Relaxed structures from a DFT study of SiMe3Cl adsorbed on TiN(111), with a full layer of NH in the places of the next N

They can include metastable forms and reference structures, such as a clean host or a free molecule. Learned potentials proposed many of the starting structures, and made any amorphous part.

A slab (C3ClH21N48O12SiTi48), relaxed in r2SCAN+rVV10 with the first 48 atoms held:
134
Lattice="10.3475 0 0 -5.1737 8.9612 0 0 0 31" pbc="T T F"
O 1.725 0 5
O 6.898 0 5
O -0.862 1.494 5
O 4.311 1.494 5
O 1.725 2.987 5
O 6.898 2.987 5
O -0.862 4.481 5
O 4.311 4.481 5
O -3.449 5.974 5
O 1.725 5.974 5
O -0.862 7.468 5
O 4.311 7.468 5
Ti 3.449 0 5.95
Ti 8.623 0 5.95
Ti 0.862 1.494 5.95
Ti 6.036 1.494 5.95
Ti -1.725 2.987 5.95
Ti 3.449 2.987 5.95
Ti 0.862 4.481 5.95
Ti 6.036 4.481 5.95
Ti -1.725 5.974 5.95
Ti 3.449 5.974 5.95
Ti -4.311 7.468 5.95
Ti 0.862 7.468 5.95
N 0 0 7.17
N 5.174 0 7.17
N 2.587 1.494 7.17
N 7.761 1.494 7.17
N 0 2.987 7.17
N 5.174 2.987 7.17
N -2.587 4.481 7.17
N 2.587 4.481 7.17
N 0 5.974 7.17
N 5.174 5.974 7.17
N -2.587 7.468 7.17
N 2.587 7.468 7.17
Ti 1.725 0 8.389
Ti 6.898 0 8.389
Ti -0.862 1.494 8.389
Ti 4.311 1.494 8.389
Ti 1.725 2.987 8.389
Ti 6.898 2.987 8.389
Ti -0.862 4.481 8.389
Ti 4.311 4.481 8.389
Ti -3.449 5.974 8.389
Ti 1.725 5.974 8.389
Ti -0.862 7.468 8.389
Ti 4.311 7.468 8.389
N 3.449 0.001 9.611
N 8.623 0 9.61
N 0.863 1.494 9.611
N 6.035 1.494 9.611
N -1.725 2.987 9.609
N 3.449 2.987 9.612
N 0.863 4.481 9.611
N 6.035 4.481 9.611
N -1.724 5.975 9.61
N 3.449 5.974 9.611
N -4.311 7.468 9.61
N 0.863 7.468 9.61
Ti 0 0 10.832
Ti 5.174 0.001 10.836
Ti 2.587 1.494 10.84
Ti 7.764 1.494 10.831
Ti -0.002 2.988 10.832
Ti 5.172 2.988 10.84
Ti -2.583 4.482 10.831
Ti 2.587 4.482 10.84
Ti 0 5.976 10.832
Ti 5.174 5.975 10.837
Ti -2.587 7.468 10.834
Ti 2.587 7.47 10.834
N 6.9 0 12.049
N -0.864 1.494 12.05
N 6.9 2.987 12.046
N -0.864 4.481 12.049
N -3.448 5.975 12.049
N 1.726 0 12.051
N 4.31 1.494 12.058
N 1.726 2.987 12.052
N 4.31 4.48 12.059
N 1.725 5.975 12.051
N -0.863 7.468 12.051
N 4.311 7.469 12.051
Ti 3.455 0.005 13.292
Ti 8.623 0.003 13.285
Ti 0.859 1.501 13.277
Ti 6.04 1.49 13.278
Ti 3.457 2.991 13.307
Ti 8.618 2.991 13.283
Ti 0.859 4.48 13.276
Ti 6.04 4.492 13.278
Ti -1.725 5.978 13.285
Ti 3.455 5.977 13.292
Ti -4.307 7.481 13.279
Ti 0.867 7.462 13.279
N 0.001 0.003 14.355
N 2.583 1.494 14.358
N 7.758 1.495 14.355
N -0.002 2.988 14.354
N 5.182 2.988 14.352
N 2.583 4.481 14.358
N 7.758 4.481 14.355
N 0.001 5.973 14.355
N 5.178 5.98 14.353
N -2.587 7.47 14.359
N 2.587 7.467 14.359
N 0.004 8.958 14.353
H 10.331 0.001 15.37
H 2.503 1.47 15.368
H 7.74 1.506 15.37
H -0.035 2.979 15.368
H 5.32 2.978 15.356
H 2.5 4.488 15.368
H 7.74 4.451 15.37
H -0.016 5.956 15.369
H 5.218 6.02 15.366
H -2.59 7.453 15.373
H 2.583 7.464 15.373
H 0.044 8.898 15.365
H 4.26 1.446 16.582
H 4.254 4.523 16.579
C 4.23 1.448 17.675
Cl 7.008 2.995 17.717
C 4.221 4.523 17.671
H 4.742 0.552 18.034
H 3.183 1.387 17.985
H 3.173 4.578 17.979
H 4.726 5.423 18.03
Si 5.015 2.989 18.354
C 5.041 2.991 20.213
H 5.555 2.109 20.601
H 4.021 2.988 20.607
H 5.55 3.876 20.599

A slab (C3ClH21N48O12SiTi48), relaxed in r2SCAN+rVV10 with the first 48 atoms held:
134
Lattice="10.3475 0 0 -5.1737 8.9612 0 0 0 31" pbc="T T F"
O 1.725 0 5
O 6.898 0 5
O -0.862 1.494 5
O 4.311 1.494 5
O 1.725 2.987 5
O 6.898 2.987 5
O -0.862 4.481 5
O 4.311 4.481 5
O -3.449 5.974 5
O 1.725 5.974 5
O -0.862 7.468 5
O 4.311 7.468 5
Ti 3.449 0 5.95
Ti 8.623 0 5.95
Ti 0.862 1.494 5.95
Ti 6.036 1.494 5.95
Ti -1.725 2.987 5.95
Ti 3.449 2.987 5.95
Ti 0.862 4.481 5.95
Ti 6.036 4.481 5.95
Ti -1.725 5.974 5.95
Ti 3.449 5.974 5.95
Ti -4.311 7.468 5.95
Ti 0.862 7.468 5.95
N 0 0 7.17
N 5.174 0 7.17
N 2.587 1.494 7.17
N 7.761 1.494 7.17
N 0 2.987 7.17
N 5.174 2.987 7.17
N -2.587 4.481 7.17
N 2.587 4.481 7.17
N 0 5.974 7.17
N 5.174 5.974 7.17
N -2.587 7.468 7.17
N 2.587 7.468 7.17
Ti 1.725 0 8.389
Ti 6.898 0 8.389
Ti -0.862 1.494 8.389
Ti 4.311 1.494 8.389
Ti 1.725 2.987 8.389
Ti 6.898 2.987 8.389
Ti -0.862 4.481 8.389
Ti 4.311 4.481 8.389
Ti -3.449 5.974 8.389
Ti 1.725 5.974 8.389
Ti -0.862 7.468 8.389
Ti 4.311 7.468 8.389
N 3.45 0.001 9.61
N 8.622 0 9.611
N 0.862 1.494 9.611
N 6.036 1.494 9.611
N -1.724 2.987 9.61
N 3.449 2.988 9.611
N 0.862 4.481 9.612
N 6.036 4.481 9.609
N -1.724 5.974 9.61
N 3.448 5.974 9.612
N -4.312 7.468 9.609
N 0.863 7.468 9.612
Ti 5.174 0.002 10.836
Ti 2.588 1.495 10.835
Ti 7.762 1.494 10.835
Ti 0 2.987 10.836
Ti 5.174 2.99 10.833
Ti 2.585 4.481 10.84
Ti 7.76 4.479 10.831
Ti 0.002 5.975 10.838
Ti 5.176 5.975 10.832
Ti -2.587 7.47 10.832
Ti 2.585 7.469 10.84
Ti -5.173 8.96 10.833
N 4.311 1.494 12.05
N 6.898 2.988 12.05
N -0.861 4.479 12.05
N 6.896 5.974 12.047
N 1.725 0 12.05
N -0.863 1.494 12.05
N 1.724 2.989 12.054
N 4.313 4.481 12.05
N 1.723 5.974 12.06
N -0.861 7.47 12.05
N 4.313 7.468 12.051
N 1.724 8.96 12.055
Ti 8.627 0.01 13.284
Ti 0.865 1.499 13.28
Ti 6.039 1.496 13.279
Ti -1.725 2.996 13.283
Ti 3.453 2.985 13.284
Ti 0.866 4.485 13.301
Ti 6.037 4.483 13.286
Ti -1.729 5.978 13.266
Ti 3.453 5.978 13.28
Ti -4.311 7.473 13.286
Ti 0.866 7.471 13.301
Ti -1.726 8.959 13.284
N 0 0.003 14.357
N 5.172 0.001 14.358
N 2.588 1.492 14.355
N 7.762 1.497 14.355
N -0.002 2.988 14.359
N 5.173 2.986 14.357
N -2.587 4.483 14.35
N 2.593 4.479 14.356
N -0.005 5.974 14.356
N 5.174 5.975 14.358
N -2.587 7.466 14.351
N 2.592 7.471 14.357
H 5.131 0.048 15.37
H 2.576 1.477 15.37
H 7.749 1.495 15.37
H -0.045 2.924 15.37
H 5.183 2.98 15.371
H -2.573 4.504 15.365
H 2.65 4.464 15.368
H -0.148 5.963 15.36
H 5.191 5.965 15.373
H -2.575 7.423 15.366
H 2.643 7.466 15.369
H -5.165 8.95 15.371
H 0.908 4.425 16.637
H 0.86 7.498 16.648
C 0.926 4.425 17.73
Cl -1.89 5.904 17.729
C 0.861 7.498 17.741
H 1.972 4.394 18.05
H 0.438 3.514 18.081
H 1.898 7.583 18.078
H 0.321 8.384 18.083
Si 0.091 5.942 18.401
C 0.029 5.933 20.26
H -0.467 5.035 20.632
H -0.512 6.801 20.64
H 1.04 5.957 20.674

A slab (C3ClH21N48O12SiTi48), relaxed in rev-vdW-DF2 with the first 48 atoms held:
134
Lattice="10.362 0 0 -5.181 8.9737 0 0 0 31.0434" pbc="T T F"
O 1.727 0 5.007
O 6.908 0 5.007
O -0.863 1.496 5.007
O 4.317 1.496 5.007
O 1.727 2.991 5.007
O 6.908 2.991 5.007
O -0.863 4.487 5.007
O 4.317 4.487 5.007
O -3.454 5.982 5.007
O 1.727 5.982 5.007
O -0.863 7.479 5.007
O 4.317 7.479 5.007
Ti 3.454 0 5.958
Ti 8.635 0 5.958
Ti 0.863 1.496 5.958
Ti 6.045 1.496 5.958
Ti -1.727 2.991 5.958
Ti 3.454 2.991 5.958
Ti 0.863 4.487 5.958
Ti 6.045 4.487 5.958
Ti -1.727 5.982 5.958
Ti 3.454 5.982 5.958
Ti -4.317 7.479 5.958
Ti 0.863 7.479 5.958
N 0 0 7.18
N 5.181 0 7.18
N 2.591 1.496 7.18
N 7.772 1.496 7.18
N 0 2.991 7.18
N 5.181 2.991 7.18
N -2.591 4.487 7.18
N 2.591 4.487 7.18
N 0 5.982 7.18
N 5.181 5.982 7.18
N -2.591 7.479 7.18
N 2.591 7.479 7.18
Ti 1.727 0 8.401
Ti 6.908 0 8.401
Ti -0.863 1.496 8.401
Ti 4.317 1.496 8.401
Ti 1.727 2.991 8.401
Ti 6.908 2.991 8.401
Ti -0.863 4.487 8.401
Ti 4.317 4.487 8.401
Ti -3.454 5.982 8.401
Ti 1.727 5.982 8.401
Ti -0.863 7.479 8.401
Ti 4.317 7.479 8.401
N 3.454 0.001 9.623
N 8.635 0.001 9.624
N 0.863 1.497 9.625
N 6.045 1.496 9.624
N -1.726 2.991 9.625
N 3.454 2.992 9.624
N 0.864 4.486 9.625
N 6.045 4.487 9.623
N -1.726 5.982 9.623
N 3.454 5.983 9.624
N -4.317 7.479 9.623
N 0.864 7.478 9.623
Ti 5.181 0.001 10.847
Ti 5.184 2.993 10.85
Ti -2.59 4.49 10.849
Ti 0 5.986 10.85
Ti 5.183 5.984 10.847
Ti -2.588 7.478 10.845
Ti -0.001 0.001 10.853
Ti 2.592 1.499 10.852
Ti 7.772 1.496 10.853
Ti 0.002 2.991 10.858
Ti 2.592 4.488 10.854
Ti 2.59 7.479 10.85
N 1.727 0.002 12.063
N 6.909 0 12.068
N -0.862 1.495 12.075
N 4.318 1.497 12.065
N 1.728 2.99 12.075
N 6.907 2.992 12.067
N -0.864 4.488 12.067
N 4.318 4.486 12.068
N -3.453 5.981 12.065
N 1.727 5.984 12.067
N -0.862 7.477 12.065
N 4.317 7.479 12.065
Ti 8.641 0.008 13.31
Ti 0.865 1.5 13.318
Ti 6.037 1.496 13.294
Ti 3.45 2.993 13.31
Ti 8.63 2.994 13.299
Ti 0.869 4.496 13.299
Ti 6.042 4.487 13.299
Ti -1.723 5.982 13.3
Ti 3.462 5.992 13.294
Ti -4.309 7.477 13.286
Ti 0.869 7.483 13.3
Ti -1.725 8.968 13.285
N 5.179 0 14.38
N 2.592 1.49 14.384
N 7.766 1.497 14.38
N -0.002 2.997 14.38
N 5.179 2.99 14.385
N -2.59 4.486 14.385
N 2.593 4.493 14.38
N 0.002 5.983 14.385
N 5.183 5.985 14.38
N -2.59 7.478 14.375
N 2.594 7.479 14.385
N -5.176 8.971 14.383
H 2.635 1.377 15.4
H 7.696 1.491 15.401
H 5.176 2.98 15.409
H -0.044 3.053 15.4
H 2.622 4.543 15.401
H 7.755 4.492 15.409
H -0.009 5.993 15.409
H 5.194 5.992 15.404
H -2.606 7.491 15.398
H 2.591 7.471 15.409
H -5.111 8.871 15.4
H -0.027 8.962 15.404
H 9.455 1.418 16.649
H 1.806 2.987 16.642
C 9.45 1.468 17.749
C 1.772 3.017 17.742
Cl -3.351 8.792 17.784
H 8.878 2.362 18.049
H 1.287 3.96 18.045
H 8.923 0.58 18.131
H 2.807 3.029 18.118
Si 0.827 1.557 18.424
C 0.847 1.532 20.294
H 0.337 0.639 20.683
H 1.876 1.533 20.681
H 0.331 2.42 20.692

A slab (C3ClH21N48O12SiTi48), relaxed in vdW-DF2 with the first 48 atoms held:
134
Lattice="10.6041 0 0 -5.3021 9.1834 0 0 0 31.7688" pbc="T T F"
O 1.768 0 5.124
O 7.069 0 5.124
O -0.883 1.531 5.124
O 4.418 1.531 5.124
O 1.768 3.061 5.124
O 7.069 3.061 5.124
O -0.883 4.592 5.124
O 4.418 4.592 5.124
O -3.535 6.122 5.124
O 1.768 6.122 5.124
O -0.883 7.653 5.124
O 4.418 7.653 5.124
Ti 3.534 0 6.098
Ti 8.837 0 6.098
Ti 0.883 1.531 6.098
Ti 6.186 1.531 6.098
Ti -1.768 3.061 6.098
Ti 3.534 3.061 6.098
Ti 0.883 4.592 6.098
Ti 6.186 4.592 6.098
Ti -1.768 6.122 6.098
Ti 3.534 6.122 6.098
Ti -4.418 7.653 6.098
Ti 0.883 7.653 6.098
N 0 0 7.348
N 5.302 0 7.348
N 2.651 1.531 7.348
N 7.953 1.531 7.348
N 0 3.061 7.348
N 5.302 3.061 7.348
N -2.651 4.592 7.348
N 2.651 4.592 7.348
N 0 6.122 7.348
N 5.302 6.122 7.348
N -2.651 7.653 7.348
N 2.651 7.653 7.348
Ti 1.768 0 8.597
Ti 7.069 0 8.597
Ti -0.883 1.531 8.597
Ti 4.418 1.531 8.597
Ti 1.768 3.061 8.597
Ti 7.069 3.061 8.597
Ti -0.883 4.592 8.597
Ti 4.418 4.592 8.597
Ti -3.535 6.122 8.597
Ti 1.768 6.122 8.597
Ti -0.883 7.653 8.597
Ti 4.418 7.653 8.597
N 3.535 0.001 9.847
N 8.837 0.001 9.848
N 0.884 1.532 9.848
N 6.186 1.531 9.847
N -1.767 3.061 9.848
N 3.534 3.062 9.848
N 0.884 4.591 9.849
N 6.186 4.592 9.847
N -1.767 6.122 9.846
N 3.535 6.123 9.847
N -4.418 7.654 9.847
N 0.884 7.653 9.847
Ti -0.001 0.001 11.105
Ti 5.303 0.002 11.099
Ti 2.653 1.534 11.105
Ti 7.953 1.531 11.105
Ti 0.002 3.061 11.109
Ti 5.305 3.063 11.102
Ti -2.651 4.595 11.102
Ti 2.653 4.593 11.106
Ti -0.001 6.126 11.102
Ti 5.303 6.123 11.099
Ti -2.649 7.652 11.097
Ti 2.65 7.653 11.103
N 1.767 0.001 12.342
N 7.07 0 12.346
N 4.419 1.532 12.344
N 7.069 3.062 12.346
N -0.884 4.594 12.346
N 4.419 4.592 12.346
N -3.534 6.122 12.344
N 1.767 6.124 12.346
N -0.883 7.652 12.344
N 4.418 7.653 12.344
N -0.883 1.53 12.352
N 1.768 3.06 12.352
Ti 8.843 0.008 13.623
Ti 0.885 1.535 13.63
Ti 6.179 1.531 13.61
Ti 3.531 3.063 13.623
Ti 8.832 3.064 13.612
Ti 0.889 4.6 13.613
Ti 6.184 4.592 13.615
Ti -1.764 6.122 13.617
Ti 3.543 6.132 13.61
Ti -4.41 7.652 13.603
Ti 0.889 7.658 13.615
Ti -1.765 9.179 13.603
N 5.3 0 14.693
N 2.652 1.526 14.695
N 7.948 1.532 14.693
N -0.002 3.066 14.693
N 5.3 3.06 14.698
N -2.651 4.591 14.698
N 2.653 4.597 14.693
N 0.001 6.122 14.698
N 5.304 6.125 14.693
N -2.65 7.652 14.689
N 2.654 7.654 14.698
N -5.298 9.181 14.695
H 2.685 1.445 15.71
H 7.901 1.528 15.711
H -0.034 3.11 15.709
H 5.3 3.054 15.717
H 2.673 4.632 15.711
H 7.941 4.596 15.717
H -0.005 6.131 15.717
H 5.312 6.133 15.713
H 2.651 7.648 15.717
H -2.665 7.668 15.708
H -5.251 9.108 15.71
H -0.022 9.176 15.713
H 9.671 1.509 17.082
H 1.809 3.098 17.077
Cl -3.455 9.059 18.148
C 9.68 1.545 18.174
C 1.778 3.109 18.169
H 9.157 0.661 18.547
H 9.118 2.43 18.489
H 2.806 3.123 18.538
H 1.291 4.038 18.485
Si 0.836 1.622 18.837
C 0.872 1.567 20.719
H 0.368 0.675 21.097
H 1.898 1.561 21.094
H 0.365 2.444 21.133
